Relaxed crystal structures

Li5TaO5 (C2/m), relaxed in HSE06:
{"group": "C2/m", "cell": {"a": 9.729, "b": 3.984, "c": 5.79, "beta": 108.7}, "sites": [["Li", "2a", 0, 0, 0], ["Li", "4i", 0.2841, 0, 0.153], ["Li", "4i", 0.3071, 0, 0.6382], ["Ta", "2c", 0, 0, 0.5], ["O", "2d", 0, 0.5, 0.5], ["O", "4i", 0.1449, 0, 0.3261], ["O", "4i", 0.1566, 0, 0.8167]]}
